Relaxed surfaces of CrSSe (C2/m)

Miller indices refer to the conventional cell with roughly a = 11.9 Å, b = 3.4 Å, c = 5.8 Å, beta = 100.3°. A slab's termination, or an adsorbate's site, needn't be the most stable one. Unless it was free, the lattice is the bulk crystal's, which may come from another functional.

A (100) slab (4 Cr, 4 S and 4 Se atoms, net moment 8.6 μB), relaxed in r2SCAN+rVV10:
12
Lattice="3.3939 0 0 0 5.93 0 0 0 22.8867" pbc="T T F"
S 0 0.926 7.103
Se 1.697 3.923 7.119
Cr 1.697 0.112 8.503
Cr 0 2.739 8.539
S 1.697 1.925 9.935
Se 0 4.856 9.91
Se 0 2.883 12.976
S 1.697 5.815 12.952
Cr 0 5 14.348
Cr 1.697 1.697 14.384
S 0 0.883 15.784
Se 1.697 3.816 15.768
